Relaxed structures from a DFT study of Ta(HN(CH3)2)(N(CH3)2)2(NH2) adsorbed on N-terminated ε-TaN(10-11)

They can include metastable forms and reference structures, such as a clean host or a free molecule. Learned potentials proposed many of the starting structures, and made any amorphous part.

A slab (C6H21N88Ta85), relaxed in rev-vdW-DF2 with the first 98 atoms held:
200
Lattice="14.9646 0 0 -5.2147 13.088 0 0 0 27.5" pbc="T T F"
N 11.251 1.442 6
N 1.955 3.312 6
N 7.623 5.182 6
N -1.673 7.051 6
N 3.996 8.921 6
N 9.664 10.791 6
N 0.368 12.661 6
Ta 7.607 0.112 6.553
Ta 13.276 1.981 6.553
Ta 3.98 3.851 6.553
Ta 9.648 5.721 6.553
Ta 0.352 7.59 6.553
Ta 6.02 9.46 6.553
Ta -3.276 11.33 6.553
N 3.023 0.073 6.961
Ta 1.599 1.541 6.961
N 8.692 1.943 6.961
Ta 7.267 3.411 6.961
N -0.604 3.812 6.961
Ta -2.029 5.281 6.961
N 5.064 5.682 6.961
Ta 3.64 7.15 6.961
N 10.732 7.552 6.961
Ta 9.308 9.02 6.961
N 1.436 9.422 6.961
Ta 0.012 10.89 6.961
N 7.105 11.291 6.961
Ta 5.68 12.76 6.961
Ta 4.886 1.101 7.369
Ta 10.555 2.971 7.369
Ta 1.259 4.841 7.369
Ta 6.927 6.711 7.369
Ta -2.369 8.58 7.369
Ta 3.3 10.45 7.369
Ta 8.968 12.32 7.369
N -0.182 1.239 7.922
N 5.487 3.109 7.922
N 11.155 4.979 7.922
N 1.859 6.848 7.922
N 7.527 8.718 7.922
N -1.769 10.588 7.922
N 3.9 12.457 7.922
N 6.716 0.673 8.447
N 12.385 2.542 8.447
N 3.089 4.412 8.447
N 8.757 6.282 8.447
N -0.539 8.151 8.447
N 5.129 10.021 8.447
N -4.167 11.891 8.447
Ta 8.741 1.212 9
Ta -0.555 3.081 9
Ta 5.113 4.951 9
Ta 10.782 6.821 9
Ta 1.486 8.69 9
Ta 7.154 10.56 9
Ta -2.142 12.43 9
Ta 12.029 0.772 9.408
N 4.157 1.173 9.408
Ta 2.733 2.641 9.408
N 9.826 3.043 9.408
Ta 8.401 4.511 9.408
N 0.529 4.912 9.408
Ta -0.895 6.381 9.408
N 6.198 6.782 9.408
Ta 4.773 8.251 9.408
N -3.098 8.652 9.408
Ta 10.442 10.12 9.408
N 2.57 10.521 9.408
Ta 1.146 11.99 9.408
N 8.239 12.391 9.408
Ta 0.352 0.332 9.816
Ta 6.02 2.201 9.816
Ta 11.689 4.071 9.816
Ta 2.393 5.941 9.816
Ta 8.061 7.811 9.816
Ta -1.235 9.68 9.816
Ta 4.433 11.55 9.816
N 10.248 0.469 10.369
N 0.952 2.339 10.369
N 6.62 4.209 10.369
N 12.289 6.078 10.369
N 2.993 7.948 10.369
N 8.661 9.818 10.369
N -0.635 11.688 10.369
N 7.85 1.772 10.894
N -1.446 3.642 10.894
N 4.223 5.512 10.894
N 9.891 7.382 10.894
N 0.595 9.251 10.894
N 6.263 11.121 10.894
N -3.033 12.991 10.894
Ta 4.206 0.442 11.447
Ta 9.875 2.312 11.447
Ta 0.579 4.181 11.447
Ta 6.247 6.051 11.447
Ta -3.049 7.921 11.447
Ta 2.619 9.79 11.447
Ta 8.288 11.66 11.447
N 14.585 0.412 11.823
Ta 5.918 9.348 11.842
Ta 2.292 13.085 11.848
Ta 13.164 1.867 11.853
N 5.294 2.264 11.858
Ta 3.883 3.736 11.851
N 10.97 4.13 11.862
Ta 9.554 5.604 11.855
N 1.668 6.004 11.859
Ta 0.257 7.476 11.853
N 7.332 7.881 11.86
N -1.968 9.755 11.86
Ta -3.386 11.223 11.864
N 3.711 11.623 11.854
Ta 1.496 1.427 12.256
Ta 7.157 3.296 12.269
Ta 12.826 5.174 12.264
Ta 3.528 7.039 12.268
Ta 9.199 8.914 12.27
Ta -0.105 10.786 12.266
Ta 5.578 12.668 12.287
N 11.386 1.561 12.829
N 2.098 3.448 12.792
N 7.763 5.309 12.793
N -1.53 7.192 12.794
N 4.14 9.058 12.791
N 9.789 10.923 12.797
N 0.506 12.793 12.79
N 3.307 0.94 13.346
N 8.982 2.823 13.342
N -0.323 4.707 13.33
N 5.345 6.567 13.333
N 1.713 10.313 13.339
N 7.384 12.154 13.32
N 11.022 8.445 13.359
Ta 5.37 1.601 13.931
Ta 11.08 3.448 13.928
Ta 1.751 5.348 13.936
Ta 7.408 7.208 13.925
Ta -1.875 9.102 13.937
Ta 3.803 10.959 13.934
Ta 9.443 12.808 13.871
Ta -0.721 2.899 14.243
Ta 8.548 1.018 14.261
N 0.778 1.542 14.286
N 6.434 3.419 14.323
Ta 4.936 4.772 14.269
N 12.108 5.29 14.317
Ta 10.601 6.633 14.263
N 2.805 7.166 14.326
Ta 1.308 8.517 14.27
N 8.494 8.992 14.308
N -0.867 10.948 14.32
Ta -2.408 12.259 14.309
N 4.839 12.781 14.323
Ta 7.065 10.433 14.449
Ta 2.665 2.607 14.59
Ta 8.332 4.47 14.592
Ta -0.965 6.359 14.589
Ta 4.696 8.234 14.596
Ta 1.056 11.961 14.592
Ta 12.065 0.598 14.743
Ta 10.332 10.039 14.672
N 12.523 2.562 15.118
N 6.798 0.691 15.166
N 3.182 4.433 15.158
N 8.846 6.293 15.155
N -0.451 8.191 15.159
N 5.152 10.047 15.171
N -4.217 12.001 15.296
Ta 8.753 11.88 16.472
N 7.344 10.403 16.739
H 1.087 1.507 16.764
H 8.789 8.239 16.805
H 5.288 12.004 16.762
N 12.219 0.205 16.92
N 10.107 9.944 16.86
H 7.587 9.461 17.044
H 6.39 10.588 17.05
H -3.012 11.004 17.151
H 13.402 1.902 17.409
C 9.563 8.695 17.436
C 5.727 12.742 17.446
H 10.205 0.47 17.549
H 10.363 7.936 17.497
H -2.92 9.274 17.453
C -3.575 10.156 17.568
H 11.681 2.105 17.724
H -3.987 12.402 17.675
C 0.939 1.291 17.833
C 12.512 1.381 17.768
N -4.779 12.991 17.962
H 0.211 1.997 18.246
H 1.893 1.41 18.372
H 5.866 12.291 18.448
H 9.176 8.857 18.462
H -3.739 10.309 18.655
H 12.639 1.077 18.824
H 9.48 11.627 19.427
C 9.863 12.657 19.367
H 14.307 0.255 19.736
H -4.212 12.742 20.014

A slab (C6H21N88Ta85), relaxed in rev-vdW-DF2 with the first 98 atoms held:
200
Lattice="14.9646 0 0 -5.2147 13.088 0 0 0 27.5" pbc="T T F"
N 11.251 1.442 6
N 1.955 3.312 6
N 7.623 5.182 6
N -1.673 7.051 6
N 3.996 8.921 6
N 9.664 10.791 6
N 0.368 12.661 6
Ta 7.607 0.112 6.553
Ta 13.276 1.981 6.553
Ta 3.98 3.851 6.553
Ta 9.648 5.721 6.553
Ta 0.352 7.59 6.553
Ta 6.02 9.46 6.553
Ta -3.276 11.33 6.553
N 3.023 0.073 6.961
Ta 1.599 1.541 6.961
N 8.692 1.943 6.961
Ta 7.267 3.411 6.961
N -0.604 3.812 6.961
Ta -2.029 5.281 6.961
N 5.064 5.682 6.961
Ta 3.64 7.15 6.961
N 10.732 7.552 6.961
Ta 9.308 9.02 6.961
N 1.436 9.422 6.961
Ta 0.012 10.89 6.961
N 7.105 11.291 6.961
Ta 5.68 12.76 6.961
Ta 4.886 1.101 7.369
Ta 10.555 2.971 7.369
Ta 1.259 4.841 7.369
Ta 6.927 6.711 7.369
Ta -2.369 8.58 7.369
Ta 3.3 10.45 7.369
Ta 8.968 12.32 7.369
N -0.182 1.239 7.922
N 5.487 3.109 7.922
N 11.155 4.979 7.922
N 1.859 6.848 7.922
N 7.527 8.718 7.922
N -1.769 10.588 7.922
N 3.9 12.457 7.922
N 6.716 0.673 8.447
N 12.385 2.542 8.447
N 3.089 4.412 8.447
N 8.757 6.282 8.447
N -0.539 8.151 8.447
N 5.129 10.021 8.447
N -4.167 11.891 8.447
Ta 8.741 1.212 9
Ta -0.555 3.081 9
Ta 5.113 4.951 9
Ta 10.782 6.821 9
Ta 1.486 8.69 9
Ta 7.154 10.56 9
Ta -2.142 12.43 9
Ta 12.029 0.772 9.408
N 4.157 1.173 9.408
Ta 2.733 2.641 9.408
N 9.826 3.043 9.408
Ta 8.401 4.511 9.408
N 0.529 4.912 9.408
Ta -0.895 6.381 9.408
N 6.198 6.782 9.408
Ta 4.773 8.251 9.408
N -3.098 8.652 9.408
Ta 10.442 10.12 9.408
N 2.57 10.521 9.408
Ta 1.146 11.99 9.408
N 8.239 12.391 9.408
Ta 0.352 0.332 9.816
Ta 6.02 2.201 9.816
Ta 11.689 4.071 9.816
Ta 2.393 5.941 9.816
Ta 8.061 7.811 9.816
Ta -1.235 9.68 9.816
Ta 4.433 11.55 9.816
N 10.248 0.469 10.369
N 0.952 2.339 10.369
N 6.62 4.209 10.369
N 12.289 6.078 10.369
N 2.993 7.948 10.369
N 8.661 9.818 10.369
N -0.635 11.688 10.369
N 7.85 1.772 10.894
N -1.446 3.642 10.894
N 4.223 5.512 10.894
N 9.891 7.382 10.894
N 0.595 9.251 10.894
N 6.263 11.121 10.894
N -3.033 12.991 10.894
Ta 4.206 0.442 11.447
Ta 9.875 2.312 11.447
Ta 0.579 4.181 11.447
Ta 6.247 6.051 11.447
Ta -3.049 7.921 11.447
Ta 2.619 9.79 11.447
Ta 8.288 11.66 11.447
Ta 7.497 0.001 11.848
Ta 0.248 7.475 11.846
N 3.701 11.633 11.818
N 14.588 0.394 11.86
Ta 13.178 1.866 11.853
N 5.3 2.263 11.862
Ta 3.884 3.733 11.854
N 10.965 4.134 11.86
Ta 9.552 5.606 11.854
N 1.665 6.008 11.857
N 7.328 7.882 11.862
Ta 5.909 9.351 11.867
N -1.957 9.749 11.859
Ta -3.373 11.213 11.85
Ta 1.487 1.425 12.27
Ta 7.157 3.304 12.265
Ta 12.826 5.171 12.27
Ta 3.536 7.041 12.265
Ta 9.191 8.912 12.269
Ta -0.096 10.8 12.275
Ta 5.577 12.647 12.254
N 11.394 1.577 12.798
N 2.095 3.436 12.792
N 7.765 5.323 12.795
N -1.528 7.19 12.797
N 4.12 9.056 12.804
N 9.804 10.921 12.793
N 0.498 12.789 12.81
N 3.311 0.949 13.344
N 8.972 2.838 13.331
N -0.328 4.691 13.334
N 11.011 8.441 13.341
N 1.719 10.305 13.313
N 5.346 6.578 13.365
N 7.386 12.154 13.354
Ta 5.407 1.579 13.931
Ta 11.049 3.475 13.938
Ta 1.737 5.327 13.921
Ta 7.416 7.226 13.942
Ta -1.862 9.082 13.944
Ta 3.776 10.941 13.859
Ta 9.451 12.814 13.934
Ta 8.577 1.033 14.247
N 0.761 1.548 14.323
Ta -0.737 2.899 14.274
N 6.44 3.418 14.32
Ta 4.936 4.764 14.265
N 12.103 5.295 14.325
Ta 10.607 6.646 14.273
N 2.79 7.124 14.281
Ta 1.367 8.537 14.331
N 8.436 9.065 14.321
Ta 6.896 10.373 14.291
N -0.819 10.903 14.316
Ta -2.329 12.235 14.268
N 4.852 12.76 14.272
Ta 11.936 0.73 14.611
Ta 2.665 2.599 14.594
Ta 8.329 4.489 14.592
Ta -0.958 6.361 14.603
Ta 10.358 10.086 14.593
Ta 4.637 8.174 14.687
Ta 1.162 11.849 14.693
N 6.853 0.686 15.134
N 12.472 2.559 15.158
N 3.177 4.426 15.151
N 8.847 6.318 15.161
N -0.428 8.184 15.174
N -4.082 11.909 15.163
N 5.078 10.124 15.3
Ta 3.254 10.172 16.563
H 2.486 6.823 16.794
N 1.303 11.316 16.756
N 4.18 8.129 16.853
H 5.791 12.911 16.881
H 0.532 10.706 17.038
H 4.034 6.027 17.124
H 6.162 11.172 17.103
C 3.443 6.938 17.317
H 6.054 9.035 17.349
H 1.268 12.155 17.345
C 5.587 12.002 17.519
H 8.856 0.696 17.594
H 0.759 8.147 17.588
N 4.165 11.721 17.582
H 5.96 7.287 17.672
C 5.393 8.234 17.7
C 3.548 12.881 18.229
H 3.264 6.958 18.414
C 0.859 8.724 18.515
H 0.082 9.501 18.519
H 5.985 12.254 18.521
H 2.487 12.737 18.451
N 2.197 9.363 18.597
H 5.117 8.439 18.757
H 2.86 8.604 18.783
H 9.268 0.012 19.189
H 0.683 8.072 19.387
H 1.561 11.093 19.631
C 2.255 10.255 19.774
H 3.272 10.649 19.886
H 1.96 9.715 20.69

A slab (C6H21N88Ta85), relaxed in rev-vdW-DF2 with the first 98 atoms held:
200
Lattice="14.9646 0 0 -5.2147 13.088 0 0 0 27.5" pbc="T T F"
N 11.251 1.442 6
N 1.955 3.312 6
N 7.623 5.182 6
N -1.673 7.051 6
N 3.996 8.921 6
N 9.664 10.791 6
N 0.368 12.661 6
Ta 7.607 0.112 6.553
Ta 13.276 1.981 6.553
Ta 3.98 3.851 6.553
Ta 9.648 5.721 6.553
Ta 0.352 7.59 6.553
Ta 6.02 9.46 6.553
Ta -3.276 11.33 6.553
N 3.023 0.073 6.961
Ta 1.599 1.541 6.961
N 8.692 1.943 6.961
Ta 7.267 3.411 6.961
N -0.604 3.812 6.961
Ta -2.029 5.281 6.961
N 5.064 5.682 6.961
Ta 3.64 7.15 6.961
N 10.732 7.552 6.961
Ta 9.308 9.02 6.961
N 1.436 9.422 6.961
Ta 0.012 10.89 6.961
N 7.105 11.291 6.961
Ta 5.68 12.76 6.961
Ta 4.886 1.101 7.369
Ta 10.555 2.971 7.369
Ta 1.259 4.841 7.369
Ta 6.927 6.711 7.369
Ta -2.369 8.58 7.369
Ta 3.3 10.45 7.369
Ta 8.968 12.32 7.369
N -0.182 1.239 7.922
N 5.487 3.109 7.922
N 11.155 4.979 7.922
N 1.859 6.848 7.922
N 7.527 8.718 7.922
N -1.769 10.588 7.922
N 3.9 12.457 7.922
N 6.716 0.673 8.447
N 12.385 2.542 8.447
N 3.089 4.412 8.447
N 8.757 6.282 8.447
N -0.539 8.151 8.447
N 5.129 10.021 8.447
N -4.167 11.891 8.447
Ta 8.741 1.212 9
Ta -0.555 3.081 9
Ta 5.113 4.951 9
Ta 10.782 6.821 9
Ta 1.486 8.69 9
Ta 7.154 10.56 9
Ta -2.142 12.43 9
Ta 12.029 0.772 9.408
N 4.157 1.173 9.408
Ta 2.733 2.641 9.408
N 9.826 3.043 9.408
Ta 8.401 4.511 9.408
N 0.529 4.912 9.408
Ta -0.895 6.381 9.408
N 6.198 6.782 9.408
Ta 4.773 8.251 9.408
N -3.098 8.652 9.408
Ta 10.442 10.12 9.408
N 2.57 10.521 9.408
Ta 1.146 11.99 9.408
N 8.239 12.391 9.408
Ta 0.352 0.332 9.816
Ta 6.02 2.201 9.816
Ta 11.689 4.071 9.816
Ta 2.393 5.941 9.816
Ta 8.061 7.811 9.816
Ta -1.235 9.68 9.816
Ta 4.433 11.55 9.816
N 10.248 0.469 10.369
N 0.952 2.339 10.369
N 6.62 4.209 10.369
N 12.289 6.078 10.369
N 2.993 7.948 10.369
N 8.661 9.818 10.369
N -0.635 11.688 10.369
N 7.85 1.772 10.894
N -1.446 3.642 10.894
N 4.223 5.512 10.894
N 9.891 7.382 10.894
N 0.595 9.251 10.894
N 6.263 11.121 10.894
N -3.033 12.991 10.894
Ta 4.206 0.442 11.447
Ta 9.875 2.312 11.447
Ta 0.579 4.181 11.447
Ta 6.247 6.051 11.447
Ta -3.049 7.921 11.447
Ta 2.619 9.79 11.447
Ta 8.288 11.66 11.447
Ta 3.874 3.735 11.845
N 7.329 7.891 11.821
N 14.593 0.395 11.86
Ta 13.179 1.867 11.853
N 5.293 2.269 11.857
N 10.955 4.144 11.861
Ta 9.535 5.613 11.866
N 1.67 6.01 11.858
Ta 0.255 7.474 11.851
Ta 5.912 9.348 11.851
N -1.962 9.742 11.859
Ta -3.372 11.214 11.852
N 3.714 11.611 11.861
Ta 2.298 13.082 11.853
Ta 1.489 1.431 12.269
Ta 7.164 3.301 12.266
Ta 12.818 5.174 12.269
Ta 3.532 7.06 12.276
Ta 9.203 8.906 12.257
Ta -0.1 10.774 12.269
Ta 5.571 12.653 12.265
N 11.392 1.583 12.795
N 2.099 3.449 12.796
N 7.748 5.318 12.804
N -1.533 7.182 12.793
N 4.127 9.049 12.81
N 9.808 10.925 12.796
N 0.508 12.785 12.791
N 3.3 0.952 13.334
N -0.328 4.702 13.341
N 5.345 6.564 13.312
N 11.014 8.415 13.35
N 1.725 10.298 13.344
N 7.386 12.185 13.331
N 8.975 2.84 13.365
Ta 5.364 1.589 13.922
Ta 11.046 3.488 13.94
Ta 1.763 5.342 13.941
Ta 7.408 7.199 13.873
Ta -1.885 9.076 13.933
Ta 3.824 10.929 13.93
Ta 9.461 12.826 13.938
Ta 8.562 1.024 14.262
N 0.766 1.557 14.325
Ta -0.731 2.907 14.273
N 6.419 3.387 14.286
Ta 4.992 4.801 14.328
N 12.061 5.329 14.322
Ta 10.521 6.639 14.297
N 2.812 7.162 14.322
Ta 1.3 8.496 14.268
N 8.488 9.02 14.289
Ta 6.994 10.381 14.252
N -0.823 10.896 14.323
Ta -2.322 12.248 14.272
N 4.852 12.769 14.316
Ta 11.959 0.749 14.591
Ta 2.669 2.62 14.602
Ta -0.98 6.347 14.593
Ta 10.36 10.083 14.598
Ta 1.077 11.947 14.592
Ta 8.267 4.438 14.69
Ta 4.784 8.102 14.698
N 5.27 10.043 15.127
N 6.804 0.685 15.15
N 12.473 2.579 15.16
N 3.191 4.444 15.169
N -0.452 8.17 15.162
N -4.078 11.91 15.158
N 8.705 6.384 15.296
Ta 6.797 6.366 16.555
H 6.385 2.854 16.789
N 5.013 7.703 16.783
N 7.897 4.37 16.865
H 9.624 7.756 16.866
H 8.001 2.272 17.176
H 4.191 7.268 17.203
C 7.301 3.109 17.343
H 3.474 5.284 17.31
H 9.683 5.458 17.326
H 5.164 8.601 17.257
H 9.82 3.689 17.503
H 9.057 9.33 17.512
C 9.15 4.556 17.645
C 9.073 8.232 17.685
H 5.566 4.278 17.807
N 7.716 7.708 17.782
N 5.412 5.222 18.177
C 3.939 5.346 18.303
H 7.103 3.135 18.433
H 9.629 8.065 18.628
H 6.993 9.525 18.629
H 8.926 4.644 18.725
H 3.686 6.294 18.799
H 3.543 4.53 18.931
C 7.049 8.442 18.858
H 6.032 8.076 19.042
H 7.112 5.214 19.459
C 6.021 5.257 19.53
H 7.619 8.339 19.8
H 5.742 6.199 20.019
H 5.656 4.422 20.152

A slab (C6H21N88Ta85), relaxed in rev-vdW-DF2 with the first 98 atoms held:
200
Lattice="14.9646 0 0 -5.2147 13.088 0 0 0 27.5" pbc="T T F"
N 11.251 1.442 6
N 1.955 3.312 6
N 7.623 5.182 6
N -1.673 7.051 6
N 3.996 8.921 6
N 9.664 10.791 6
N 0.368 12.661 6
Ta 7.607 0.112 6.553
Ta 13.276 1.981 6.553
Ta 3.98 3.851 6.553
Ta 9.648 5.721 6.553
Ta 0.352 7.59 6.553
Ta 6.02 9.46 6.553
Ta -3.276 11.33 6.553
N 3.023 0.073 6.961
Ta 1.599 1.541 6.961
N 8.692 1.943 6.961
Ta 7.267 3.411 6.961
N -0.604 3.812 6.961
Ta -2.029 5.281 6.961
N 5.064 5.682 6.961
Ta 3.64 7.15 6.961
N 10.732 7.552 6.961
Ta 9.308 9.02 6.961
N 1.436 9.422 6.961
Ta 0.012 10.89 6.961
N 7.105 11.291 6.961
Ta 5.68 12.76 6.961
Ta 4.886 1.101 7.369
Ta 10.555 2.971 7.369
Ta 1.259 4.841 7.369
Ta 6.927 6.711 7.369
Ta -2.369 8.58 7.369
Ta 3.3 10.45 7.369
Ta 8.968 12.32 7.369
N -0.182 1.239 7.922
N 5.487 3.109 7.922
N 11.155 4.979 7.922
N 1.859 6.848 7.922
N 7.527 8.718 7.922
N -1.769 10.588 7.922
N 3.9 12.457 7.922
N 6.716 0.673 8.447
N 12.385 2.542 8.447
N 3.089 4.412 8.447
N 8.757 6.282 8.447
N -0.539 8.151 8.447
N 5.129 10.021 8.447
N -4.167 11.891 8.447
Ta 8.741 1.212 9
Ta -0.555 3.081 9
Ta 5.113 4.951 9
Ta 10.782 6.821 9
Ta 1.486 8.69 9
Ta 7.154 10.56 9
Ta -2.142 12.43 9
Ta 12.029 0.772 9.408
N 4.157 1.173 9.408
Ta 2.733 2.641 9.408
N 9.826 3.043 9.408
Ta 8.401 4.511 9.408
N 0.529 4.912 9.408
Ta -0.895 6.381 9.408
N 6.198 6.782 9.408
Ta 4.773 8.251 9.408
N -3.098 8.652 9.408
Ta 10.442 10.12 9.408
N 2.57 10.521 9.408
Ta 1.146 11.99 9.408
N 8.239 12.391 9.408
Ta 0.352 0.332 9.816
Ta 6.02 2.201 9.816
Ta 11.689 4.071 9.816
Ta 2.393 5.941 9.816
Ta 8.061 7.811 9.816
Ta -1.235 9.68 9.816
Ta 4.433 11.55 9.816
N 10.248 0.469 10.369
N 0.952 2.339 10.369
N 6.62 4.209 10.369
N 12.289 6.078 10.369
N 2.993 7.948 10.369
N 8.661 9.818 10.369
N -0.635 11.688 10.369
N 7.85 1.772 10.894
N -1.446 3.642 10.894
N 4.223 5.512 10.894
N 9.891 7.382 10.894
N 0.595 9.251 10.894
N 6.263 11.121 10.894
N -3.033 12.991 10.894
Ta 4.206 0.442 11.447
Ta 9.875 2.312 11.447
Ta 0.579 4.181 11.447
Ta 6.247 6.051 11.447
Ta -3.049 7.921 11.447
Ta 2.619 9.79 11.447
Ta 8.288 11.66 11.447
Ta 0.253 7.475 11.849
Ta -3.375 11.214 11.849
N 3.702 11.63 11.825
Ta 7.498 0 11.852
N 14.589 0.394 11.857
Ta 13.178 1.866 11.852
N 5.3 2.264 11.862
Ta 3.884 3.733 11.854
N 10.964 4.135 11.858
Ta 9.551 5.607 11.853
N 1.667 6.002 11.853
N 7.325 7.885 11.864
Ta 5.905 9.355 11.872
N -1.955 9.751 11.863
Ta 1.486 1.424 12.268
Ta 7.156 3.305 12.264
Ta 12.824 5.171 12.269
Ta 3.533 7.04 12.259
Ta 9.191 8.914 12.269
Ta -0.097 10.801 12.278
Ta 5.574 12.643 12.264
N 11.391 1.576 12.794
N 2.095 3.434 12.792
N 7.763 5.324 12.793
N -1.528 7.191 12.796
N 4.112 9.053 12.81
N 9.805 10.921 12.792
N 0.497 12.793 12.811
N 3.308 0.95 13.339
N 8.974 2.849 13.322
N -0.327 4.698 13.337
N 11.009 8.441 13.34
N 1.716 10.302 13.338
N 5.345 6.573 13.359
N 7.389 12.152 13.354
Ta 5.401 1.58 13.929
Ta 11.047 3.476 13.936
Ta 1.742 5.321 13.92
Ta 7.407 7.228 13.942
Ta -1.869 9.09 13.941
Ta 3.766 10.943 13.873
Ta 9.453 12.816 13.93
Ta 8.579 1.052 14.233
N 0.766 1.546 14.323
Ta -0.728 2.903 14.271
N 6.444 3.41 14.323
Ta 4.94 4.758 14.266
N 12.104 5.294 14.33
Ta 10.608 6.647 14.277
N 2.798 7.107 14.274
Ta 1.347 8.497 14.293
N 8.431 9.072 14.32
Ta 6.899 10.378 14.303
N -0.835 10.914 14.303
Ta -2.337 12.243 14.267
N 4.847 12.765 14.309
Ta 11.969 0.745 14.592
Ta 2.666 2.598 14.594
Ta 8.328 4.492 14.591
Ta -0.966 6.358 14.596
Ta 10.36 10.087 14.594
Ta 4.633 8.156 14.664
Ta 1.162 11.882 14.69
N 6.855 0.685 15.146
N 12.484 2.566 15.162
N 3.183 4.427 15.154
N 8.844 6.324 15.16
N -0.416 8.186 15.17
N -4.088 11.91 15.166
N 5.075 10.124 15.346
H 4.469 12.501 16.242
N 1.259 10.939 16.629
Ta 3.396 10.136 16.689
H 0.538 10.21 16.707
N 4.117 8.077 16.797
H 2.122 7.326 16.87
H 3.38 6.101 17.118
N 4.33 12.163 17.218
H 7.748 0.201 17.35
C 3.103 7.146 17.334
H 6.135 8.618 17.278
H 5.771 6.885 17.41
H 6.311 11.402 17.372
H 1.104 11.563 17.432
C 5.365 7.896 17.587
H 11.372 0.073 17.662
C 5.683 12.176 17.83
C 8.661 0.029 17.933
H 9.17 1 18.054
H 3.002 7.293 18.422
H 5.164 8.002 18.665
H 0.742 9.585 18.651
N 2.835 9.975 18.669
H 5.61 12.019 18.914
H 3.201 12.709 18.922
H 4.885 10.057 19.224
C 1.551 9.851 19.341
C 3.885 9.999 19.676
H 1.264 10.783 19.874
H 1.594 9.053 20.108
H 3.866 9.092 20.312
H 3.774 10.869 20.358
